Relaxed structures: amorphous Si0.9Dy0.1O1.95 on 4H-SiC

The learned potential PET-MAD made the insulator by melting and quenching. DFT then relaxed each cell, the stacks only partly.

A periodic stack with two interfaces, and hydrogen caps where the channel is cut (C120Dy4H24O82Si152), relaxed in r2SCAN:
382
Lattice="9.2284 5.328 0 -9.2284 5.328 0 0 0 46.3908" pbc="T T T"
Si -0.005 5.367 0.017
Si -1.53 7.981 0.017
Si -4.535 2.639 0.081
Si -1.498 2.661 0.05
Si 6.166 5.348 0.086
C 3.084 7.101 0.513
C 0.044 1.782 0.592
C -4.599 4.423 0.627
C -1.529 4.447 0.607
C 1.516 4.437 0.626
C -7.683 4.469 0.632
C 4.621 4.461 0.644
C -6.09 7.128 0.58
C -3.056 7.08 0.622
C 0.023 7.134 0.614
C -1.533 9.76 0.622
C -3.029 1.779 0.722
Si 0.013 1.775 2.496
Si -7.692 4.445 2.496
Si -4.613 4.437 2.512
Si -1.537 4.441 2.509
Si 1.531 4.436 2.509
Si 4.613 4.441 2.521
Si -6.139 7.108 2.488
Si -3.075 7.096 2.51
Si 0.006 7.115 2.505
Si 3.073 7.104 2.478
Si -1.534 9.764 2.509
Si -3.068 1.777 2.563
C -1.538 0.888 3.142
C 1.538 0.888 3.142
C -6.152 3.552 3.142
C -3.076 3.552 3.142
C 0 3.552 3.142
C 3.076 3.552 3.142
C 6.152 3.552 3.142
C -4.614 6.216 3.142
C -1.538 6.216 3.142
C 1.538 6.216 3.142
C 4.614 6.216 3.142
C 0 8.88 3.142
Si -1.538 0.888 5.036
Si 1.538 0.888 5.036
Si -6.152 3.552 5.036
Si -3.076 3.552 5.036
Si 0 3.552 5.036
Si 3.076 3.552 5.036
Si 6.152 3.552 5.036
Si -4.614 6.216 5.036
Si -1.538 6.216 5.036
Si 1.538 6.216 5.036
Si 4.614 6.216 5.036
Si 0 8.88 5.036
C -3.076 1.776 5.666
C 0 1.776 5.666
C 3.076 1.776 5.666
C -7.69 4.44 5.666
C -4.614 4.44 5.666
C -1.538 4.44 5.666
C 1.538 4.44 5.666
C 4.614 4.44 5.666
C 7.69 4.44 5.666
C -3.076 7.104 5.666
C 0 7.104 5.666
C 3.076 7.104 5.666
Si -3.076 1.776 7.554
Si 0 1.776 7.554
Si 3.076 1.776 7.554
Si -7.69 4.44 7.554
Si -4.614 4.44 7.554
Si -1.538 4.44 7.554
Si 1.538 4.44 7.554
Si 4.614 4.44 7.554
Si 7.69 4.44 7.554
Si -3.076 7.104 7.554
Si 0 7.104 7.554
Si 3.076 7.104 7.554
C 0 0 8.178
C -4.614 2.664 8.178
C -1.538 2.664 8.178
C 1.538 2.664 8.178
C 4.614 2.664 8.178
C -6.152 5.328 8.178
C -3.076 5.328 8.178
C 0 5.328 8.178
C 3.076 5.328 8.178
C 6.152 5.328 8.178
C -1.538 7.992 8.178
C 1.538 7.992 8.178
Si 0 0 10.071
Si -4.614 2.664 10.071
Si -1.538 2.664 10.071
Si 1.538 2.664 10.071
Si 4.614 2.664 10.071
Si -6.152 5.328 10.071
Si -3.076 5.328 10.071
Si 0 5.328 10.071
Si 3.076 5.328 10.071
Si 6.152 5.328 10.071
Si -1.538 7.992 10.071
Si 1.538 7.992 10.071
C -3.076 1.776 10.702
C 0 1.776 10.702
C 3.076 1.776 10.702
C -7.69 4.44 10.702
C -4.614 4.44 10.702
C -1.538 4.44 10.702
C 1.538 4.44 10.702
C 4.614 4.44 10.702
C 7.69 4.44 10.702
C -3.076 7.104 10.702
C 0 7.104 10.702
C 3.076 7.104 10.702
H -3.076 1.776 11.772
H 0 1.776 11.772
H 3.076 1.776 11.772
H -7.69 4.44 11.772
H -4.614 4.44 11.772
H -1.538 4.44 11.772
H 1.538 4.44 11.772
H 4.614 4.44 11.772
H 7.69 4.44 11.772
H -3.076 7.104 11.772
H 0 7.104 11.772
H 3.076 7.104 11.772
H -3.076 1.776 15.632
H 0 1.776 15.632
H 3.076 1.776 15.632
H -7.69 4.44 15.632
H -4.614 4.44 15.632
H -1.538 4.44 15.632
H 1.538 4.44 15.632
H 4.614 4.44 15.632
H 7.69 4.44 15.632
H -3.076 7.104 15.632
H 0 7.104 15.632
H 3.076 7.104 15.632
C -3.076 1.776 16.702
C 0 1.776 16.702
C 3.076 1.776 16.702
C -7.69 4.44 16.702
C -4.614 4.44 16.702
C -1.538 4.44 16.702
C 1.538 4.44 16.702
C 4.614 4.44 16.702
C 7.69 4.44 16.702
C -3.076 7.104 16.702
C 0 7.104 16.702
C 3.076 7.104 16.702
Si 0 0 17.333
Si -4.614 2.664 17.333
Si -1.538 2.664 17.333
Si 1.538 2.664 17.333
Si 4.614 2.664 17.333
Si -6.152 5.328 17.333
Si -3.076 5.328 17.333
Si 0 5.328 17.333
Si 3.076 5.328 17.333
Si 6.152 5.328 17.333
Si -1.538 7.992 17.333
Si 1.538 7.992 17.333
C 0 0 19.227
C -4.614 2.664 19.227
C -1.538 2.664 19.227
C 1.538 2.664 19.227
C 4.614 2.664 19.227
C -6.152 5.328 19.227
C -3.076 5.328 19.227
C 0 5.328 19.227
C 3.076 5.328 19.227
C 6.152 5.328 19.227
C -1.538 7.992 19.227
C 1.538 7.992 19.227
Si -3.076 1.776 19.85
Si 0 1.776 19.85
Si 3.076 1.776 19.85
Si -7.69 4.44 19.85
Si -4.614 4.44 19.85
Si -1.538 4.44 19.85
Si 1.538 4.44 19.85
Si 4.614 4.44 19.85
Si 7.69 4.44 19.85
Si -3.076 7.104 19.85
Si 0 7.104 19.85
Si 3.076 7.104 19.85
C -3.076 1.776 21.738
C 0 1.776 21.738
C 3.076 1.776 21.738
C -7.69 4.44 21.738
C -4.614 4.44 21.738
C -1.538 4.44 21.738
C 1.538 4.44 21.738
C 4.614 4.44 21.738
C 7.69 4.44 21.738
C -3.076 7.104 21.738
C 0 7.104 21.738
C 3.076 7.104 21.738
Si -1.538 0.888 22.369
Si 1.538 0.888 22.369
Si -6.152 3.552 22.369
Si -3.076 3.552 22.369
Si 0 3.552 22.369
Si 3.076 3.552 22.369
Si 6.152 3.552 22.369
Si -4.614 6.216 22.369
Si -1.538 6.216 22.369
Si 1.538 6.216 22.369
Si 4.614 6.216 22.369
Si 0 8.88 22.369
C -1.538 0.888 24.262
C 1.538 0.888 24.262
C -6.152 3.552 24.262
C -3.076 3.552 24.262
C 0 3.552 24.262
C 3.076 3.552 24.262
C 6.152 3.552 24.262
C -4.614 6.216 24.262
C -1.538 6.216 24.262
C 1.538 6.216 24.262
C 4.614 6.216 24.262
C 0 8.88 24.262
Si -0.003 1.774 24.89
Si -4.612 4.444 24.896
Si -1.537 4.42 24.898
Si 4.613 4.436 24.887
Si 7.679 4.441 24.903
Si 1.54 4.451 24.894
Si -6.161 7.088 24.887
Si -3.078 7.101 24.869
Si 0.003 7.106 24.877
Si 3.075 7.095 24.887
Si 6.146 7.106 24.906
Si 1.531 9.771 24.892
C -3.087 7.091 26.735
C -0.012 1.76 26.777
C -4.614 4.45 26.801
C -1.535 4.378 26.798
C 4.597 4.406 26.771
C 7.647 4.448 26.833
C 1.54 4.463 26.803
C -6.189 7.063 26.783
C -0.009 7.109 26.756
C 3.069 7.083 26.768
C 6.12 7.099 26.825
C 1.507 9.759 26.785
Si -4.642 7.941 27.342
Si 1.521 2.674 27.358
Si -6.18 5.288 27.444
Si -3.054 5.321 27.378
Si -0.016 5.331 27.376
Si 3.099 5.316 27.44
Si 6.078 5.324 27.446
Si 9.204 5.32 27.411
Si -1.562 7.986 27.362
Si 1.529 7.976 27.376
Si 4.578 8.002 27.403
Si -1.546 2.588 27.47
O -4.723 7.815 28.942
O 1.491 2.798 28.951
O -2.797 5.441 29.003
O -0.198 5.507 29.004
O -1.564 7.8 29.002
O 1.696 8.056 29.016
O 4.355 8.103 29.043
O -1.529 2.281 29.129
O -6.213 5.005 29.097
O 3.299 5.305 29.09
O 5.887 5.432 29.096
O 9.092 5.372 29.06
Si -1.508 6.282 29.583
Si 2.999 8.791 29.682
Si -0.829 1.097 30.074
Si 4.593 5.322 30.113
Si -4.925 7.803 30.535
Si 1.448 2.946 30.558
O 0.234 1.919 30.979
O 4.765 3.965 30.98
O 2.811 2.258 31.068
O -4.104 6.564 31.094
O 1.017 4.304 31.202
O -1.504 6.27 31.193
O 7.6 5.711 31.311
O 4.397 6.442 31.283
O 2.93 8.542 31.291
Dy -0.957 3.889 32.149
Si -2.913 6.228 32.113
Si 3.428 7.308 32.243
O -2.9 4.774 32.692
Si 7.699 6.01 32.934
O 2.255 6.355 32.903
O -2.931 7.519 33.121
O -1.205 2.164 33.324
O 6.176 5.667 33.451
O 4.159 7.919 33.586
O -0.06 4.962 33.695
O 8.579 4.985 33.886
Si 1.049 5.998 33.91
O -5.286 6.846 34.152
Si -3.928 7.7 34.364
O 4.784 3.918 34.657
O 0.64 7.364 34.701
O -7.516 5.517 34.761
Si 5.713 5.197 34.872
Si -6.461 6.636 35.247
Si 4.235 8.037 35.182
Si -9.044 5.242 35.254
O 2.082 2.77 35.491
O 1.596 5.417 35.641
O -3.056 7.259 35.629
O 5.094 6.633 35.691
O -4.332 4.002 35.838
O 2.861 7.773 35.969
O -0.22 1.202 36.138
Si 1.43 7.091 36.1
O 6.642 4.997 36.207
O 0.047 9.334 36.297
Si 1.593 3.919 36.498
O -5.794 6.099 36.609
Si -4.761 4.951 37.147
O 0.174 3.502 37.179
Si 5.998 6.169 37.173
Si -3.105 7.281 37.237
Si -0.518 2.031 37.489
O 0.786 7.312 37.54
O -2.195 1.991 37.562
O 2.702 4.302 37.574
O 4.959 2.957 37.702
O -3.441 5.762 37.686
Si -0.294 8.567 37.698
O -1.705 7.809 37.787
O 4.934 5.537 38.177
O -5.4 4.119 38.311
Si 4.09 4.11 38.381
O 0.053 1.407 38.855
O -0.178 9.515 38.962
O 3.724 3.687 39.865
Si 8.841 5.518 39.948
O 7.266 5.817 40.201
O -3.848 2.285 40.285
Dy -5.137 3.851 40.397
O 2.403 5.689 40.807
Si 6.06 6.427 41.116
Si 3.575 4.598 41.222
O -8.861 5.291 41.307
O 5.016 5.246 41.357
O 2.295 8.447 41.444
Si 2.079 6.869 41.903
O -4.221 4.545 42.328
O 0.472 6.799 42.413
O 3.311 3.621 42.491
O -2.736 1.686 42.583
O -1.569 5.045 42.625
O -3.295 6.964 42.773
O -2.234 9.3 42.777
O 0.991 4.317 42.867
O 3.193 6.714 43.007
Si -3.089 5.41 43.117
Dy -0.119 9.334 43.105
Si -0.109 5.433 43.188
Dy -5.854 3.495 43.611
Si 2.295 3.878 43.746
Si -2.928 8.23 43.727
Si -2.885 1.698 44.169
O 1.765 2.684 44.71
O -3.136 5.221 44.73
O 9.151 5.319 44.729
O -1.615 7.928 44.746
O 1.469 8.244 44.677
O -4.231 2.545 44.782
O -1.654 2.542 44.801
O 5.013 2.951 44.757
O 2.938 4.96 44.775
O -6.077 5.257 44.767
O -0.108 5.529 44.79
O 6.155 5.567 44.84
Si -9.218 5.331 46.327
Si 1.524 8.064 46.298
Si 1.592 2.658 46.356
Si -6.14 5.337 46.359
Si -3.08 5.306 46.369
Si 3.057 5.277 46.373
Si -4.53 8.037 46.367

A periodic stack with two interfaces, and hydrogen caps where the channel is cut (C120Dy4H24O82Si152), relaxed in r2SCAN:
382
Lattice="9.2284 5.328 0 -9.2284 5.328 0 0 0 46.5228" pbc="T T T"
Si -0.006 5.345 0.007
Si 3.086 5.336 0.007
Si -4.639 7.971 0.006
Si -1.519 7.968 -0.004
Si 1.518 7.973 0.03
Si 1.563 2.687 0.055
Si -6.184 5.318 0.061
Si 6.129 5.31 0.053
C -1.58 4.448 0.508
C -3.066 1.771 0.644
C 0.014 1.793 0.639
C -4.628 4.407 0.597
C 4.596 4.411 0.648
C 1.534 4.462 0.619
C -3.079 7.101 0.589
C 3.066 7.108 0.637
C -1.54 9.76 0.583
C 1.5 9.765 0.589
C 3.066 1.769 0.679
C -0.008 7.095 0.694
Si -3.074 1.778 2.516
Si 0.003 1.776 2.516
Si 3.075 1.777 2.536
Si -4.611 4.429 2.498
Si -1.553 4.444 2.473
Si 1.54 4.449 2.515
Si 4.609 4.429 2.522
Si -3.075 7.101 2.494
Si -0.001 7.101 2.538
Si 3.074 7.105 2.515
Si -1.537 9.765 2.499
Si 1.528 9.768 2.504
C -1.538 0.888 3.142
C 1.538 0.888 3.142
C -6.152 3.552 3.142
C -3.076 3.552 3.142
C 0 3.552 3.142
C 3.076 3.552 3.142
C 6.152 3.552 3.142
C -4.614 6.216 3.142
C -1.538 6.216 3.142
C 1.538 6.216 3.142
C 4.614 6.216 3.142
C 0 8.88 3.142
Si -1.538 0.888 5.036
Si 1.538 0.888 5.036
Si -6.152 3.552 5.036
Si -3.076 3.552 5.036
Si 0 3.552 5.036
Si 3.076 3.552 5.036
Si 6.152 3.552 5.036
Si -4.614 6.216 5.036
Si -1.538 6.216 5.036
Si 1.538 6.216 5.036
Si 4.614 6.216 5.036
Si 0 8.88 5.036
C -3.076 1.776 5.666
C 0 1.776 5.666
C 3.076 1.776 5.666
C -7.69 4.44 5.666
C -4.614 4.44 5.666
C -1.538 4.44 5.666
C 1.538 4.44 5.666
C 4.614 4.44 5.666
C 7.69 4.44 5.666
C -3.076 7.104 5.666
C 0 7.104 5.666
C 3.076 7.104 5.666
Si -3.076 1.776 7.554
Si 0 1.776 7.554
Si 3.076 1.776 7.554
Si -7.69 4.44 7.554
Si -4.614 4.44 7.554
Si -1.538 4.44 7.554
Si 1.538 4.44 7.554
Si 4.614 4.44 7.554
Si 7.69 4.44 7.554
Si -3.076 7.104 7.554
Si 0 7.104 7.554
Si 3.076 7.104 7.554
C 0 0 8.178
C -4.614 2.664 8.178
C -1.538 2.664 8.178
C 1.538 2.664 8.178
C 4.614 2.664 8.178
C -6.152 5.328 8.178
C -3.076 5.328 8.178
C 0 5.328 8.178
C 3.076 5.328 8.178
C 6.152 5.328 8.178
C -1.538 7.992 8.178
C 1.538 7.992 8.178
Si 0 0 10.071
Si -4.614 2.664 10.071
Si -1.538 2.664 10.071
Si 1.538 2.664 10.071
Si 4.614 2.664 10.071
Si -6.152 5.328 10.071
Si -3.076 5.328 10.071
Si 0 5.328 10.071
Si 3.076 5.328 10.071
Si 6.152 5.328 10.071
Si -1.538 7.992 10.071
Si 1.538 7.992 10.071
C -3.076 1.776 10.702
C 0 1.776 10.702
C 3.076 1.776 10.702
C -7.69 4.44 10.702
C -4.614 4.44 10.702
C -1.538 4.44 10.702
C 1.538 4.44 10.702
C 4.614 4.44 10.702
C 7.69 4.44 10.702
C -3.076 7.104 10.702
C 0 7.104 10.702
C 3.076 7.104 10.702
H -3.076 1.776 11.772
H 0 1.776 11.772
H 3.076 1.776 11.772
H -7.69 4.44 11.772
H -4.614 4.44 11.772
H -1.538 4.44 11.772
H 1.538 4.44 11.772
H 4.614 4.44 11.772
H 7.69 4.44 11.772
H -3.076 7.104 11.772
H 0 7.104 11.772
H 3.076 7.104 11.772
H -3.076 1.776 15.632
H 0 1.776 15.632
H 3.076 1.776 15.632
H -7.69 4.44 15.632
H -4.614 4.44 15.632
H -1.538 4.44 15.632
H 1.538 4.44 15.632
H 4.614 4.44 15.632
H 7.69 4.44 15.632
H -3.076 7.104 15.632
H 0 7.104 15.632
H 3.076 7.104 15.632
C -3.076 1.776 16.702
C 0 1.776 16.702
C 3.076 1.776 16.702
C -7.69 4.44 16.702
C -4.614 4.44 16.702
C -1.538 4.44 16.702
C 1.538 4.44 16.702
C 4.614 4.44 16.702
C 7.69 4.44 16.702
C -3.076 7.104 16.702
C 0 7.104 16.702
C 3.076 7.104 16.702
Si 0 0 17.333
Si -4.614 2.664 17.333
Si -1.538 2.664 17.333
Si 1.538 2.664 17.333
Si 4.614 2.664 17.333
Si -6.152 5.328 17.333
Si -3.076 5.328 17.333
Si 0 5.328 17.333
Si 3.076 5.328 17.333
Si 6.152 5.328 17.333
Si -1.538 7.992 17.333
Si 1.538 7.992 17.333
C 0 0 19.227
C -4.614 2.664 19.227
C -1.538 2.664 19.227
C 1.538 2.664 19.227
C 4.614 2.664 19.227
C -6.152 5.328 19.227
C -3.076 5.328 19.227
C 0 5.328 19.227
C 3.076 5.328 19.227
C 6.152 5.328 19.227
C -1.538 7.992 19.227
C 1.538 7.992 19.227
Si -3.076 1.776 19.85
Si 0 1.776 19.85
Si 3.076 1.776 19.85
Si -7.69 4.44 19.85
Si -4.614 4.44 19.85
Si -1.538 4.44 19.85
Si 1.538 4.44 19.85
Si 4.614 4.44 19.85
Si 7.69 4.44 19.85
Si -3.076 7.104 19.85
Si 0 7.104 19.85
Si 3.076 7.104 19.85
C -3.076 1.776 21.738
C 0 1.776 21.738
C 3.076 1.776 21.738
C -7.69 4.44 21.738
C -4.614 4.44 21.738
C -1.538 4.44 21.738
C 1.538 4.44 21.738
C 4.614 4.44 21.738
C 7.69 4.44 21.738
C -3.076 7.104 21.738
C 0 7.104 21.738
C 3.076 7.104 21.738
Si -1.538 0.888 22.369
Si 1.538 0.888 22.369
Si -6.152 3.552 22.369
Si -3.076 3.552 22.369
Si 0 3.552 22.369
Si 3.076 3.552 22.369
Si 6.152 3.552 22.369
Si -4.614 6.216 22.369
Si -1.538 6.216 22.369
Si 1.538 6.216 22.369
Si 4.614 6.216 22.369
Si 0 8.88 22.369
C -1.538 0.888 24.262
C 1.538 0.888 24.262
C -6.152 3.552 24.262
C -3.076 3.552 24.262
C 0 3.552 24.262
C 3.076 3.552 24.262
C 6.152 3.552 24.262
C -4.614 6.216 24.262
C -1.538 6.216 24.262
C 1.538 6.216 24.262
C 4.614 6.216 24.262
C 0 8.88 24.262
Si 0.005 1.77 24.892
Si 3.081 1.782 24.883
Si -4.609 4.439 24.862
Si -1.545 4.447 24.901
Si 1.539 4.444 24.879
Si 4.615 4.438 24.859
Si -3.062 7.107 24.937
Si -0.002 7.089 24.925
Si 3.07 7.109 24.898
Si 6.138 7.103 24.867
Si -1.535 9.767 24.907
Si 1.533 9.769 24.881
C 4.619 4.443 26.717
C -4.612 4.452 26.714
C 6.102 7.101 26.735
C 0.013 1.778 26.789
C 3.097 1.792 26.781
C -7.701 4.448 26.757
C -1.564 4.445 26.799
C 1.551 4.447 26.754
C 7.7 4.452 26.819
C 0.004 7.057 26.838
C 3.056 7.122 26.816
C -3.037 7.122 26.914
Si -1.579 2.646 27.33
Si -6.158 5.334 27.308
Si 3.084 5.336 27.346
Si 6.139 5.34 27.33
Si -4.638 2.697 27.384
Si 1.561 2.679 27.37
Si 4.628 2.693 27.413
Si -9.208 5.336 27.431
Si -3.104 5.318 27.446
Si 1.51 8.008 27.434
Si 0.004 5.247 27.458
Si -1.45 8.019 27.555
O -1.74 2.51 28.892
O -6.032 5.285 28.939
O 1.623 2.774 28.997
O -4.731 2.948 29.037
O 3.287 5.271 28.989
O 5.951 5.306 29.027
O 1.368 8.193 29.043
O 4.638 2.98 29.06
O 0.046 4.872 29.073
O -3.398 5.22 29.106
O 0.043 10.542 29.116
O -1.12 8.209 29.159
Si -4.778 4.485 29.591
Si 4.587 4.519 29.593
Si 0.215 9.037 29.949
Si 0.689 3.658 29.996
Dy -1.675 1.253 30.482
O -0.153 2.623 30.888
O 1.533 4.388 31.201
O -5.184 4.648 31.193
O 4.637 4.661 31.189
O 1.46 9.138 31.241
O -0.89 9.512 31.242
O -2.874 2.852 31.577
Si -6.354 3.668 31.964
O 3.522 7.595 32.308
O -3.434 7.959 32.486
Si -2.117 3.841 32.65
Si 5.327 4.129 32.553
Si 0.83 4.212 32.65
O -0.739 4.715 32.565
O 6.631 5.181 32.741
Si -1.068 9.797 32.822
Dy -4.657 6.261 32.917
O -0.15 0.391 33.275
O 0.802 2.757 33.391
O -3.274 4.663 33.396
O -6.274 4.499 33.48
Dy 5.222 7.124 33.46
O -1.766 2.523 33.631
O 1.874 4.911 33.684
O 3.383 2.513 33.753
O 4.457 4.831 33.787
Si -0.328 1.83 33.978
O -1.037 8.698 33.991
Si 3.069 3.979 34.307
O 1.392 8.092 34.599
Si 2.664 9.01 34.899
O 3.893 7.949 35.222
Si -0.096 8.174 35.233
O -0.458 1.746 35.566
O -0.512 6.663 35.584
O -3.07 1.944 35.862
O 2.912 4.023 35.905
O -6.803 4.694 36.132
O -1.52 4.133 36.154
Si -1.615 2.527 36.413
O -0.005 9.267 36.462
Si 4.689 7.391 36.634
Si -1.163 5.649 36.694
O 5.318 3.454 36.803
O 4.232 5.898 37.023
O -2.556 6.425 36.999
Si 3.946 4.299 37.118
Si -8.03 4.818 37.236
O 0.937 1.062 37.589
O -4.6 3.115 37.764
Si -3.346 7.581 37.779
O -1.458 2.018 37.935
O -0.071 5.476 37.863
O -4.668 6.907 38.435
O 3.319 3.824 38.545
O 1.528 9.503 38.683
Si -0.038 1.734 38.753
O -2.462 8.309 38.925
O 0.351 3.226 39.293
Si -0.391 4.725 39.307
O -1.959 4.57 39.36
Si 3.743 2.537 39.495
Dy -3.721 3.519 39.697
O -0.147 0.525 39.837
Si 0.807 9.863 40.134
O 2.666 1.643 40.278
O 0.109 5.781 40.445
Si -2.844 8.456 40.524
O 0.054 8.496 40.508
O 4.787 2.965 40.638
O -4.883 4.887 40.739
O 6.108 7.106 40.684
O 6.67 4.569 41.122
Si -0.414 7.111 41.211
Si -6.049 5.763 41.315
O -2.036 7.263 41.273
O -7.428 4.88 41.366
Si 6.243 5.988 41.785
O 2.273 4.079 42.471
O 4.861 5.977 42.689
O -5.498 6.386 42.739
O 0.147 7.064 42.714
O 7.447 6.2 42.835
O 0.397 2.104 42.951
Si 1.557 3.119 43.391
Si -0.741 1.398 43.888
Si -4.913 6.249 44.241
Si 4.651 6.109 44.266
Si 0.055 7.086 44.293
O -0.112 0.228 44.847
O -3.525 5.486 44.765
O -1.407 2.523 44.875
O 3.305 5.422 44.9
O 0.047 5.55 44.889
O -4.737 7.749 44.892
O 4.643 7.655 44.869
O -1.291 7.827 44.887
O 1.35 7.861 44.921
O 1.703 2.829 44.959
O -6.127 5.428 44.962
O 5.945 5.361 44.959
Si -3.158 5.346 46.404
Si -0.022 0.037 46.482
Si -1.53 2.642 46.508
Si 4.614 7.946 46.5
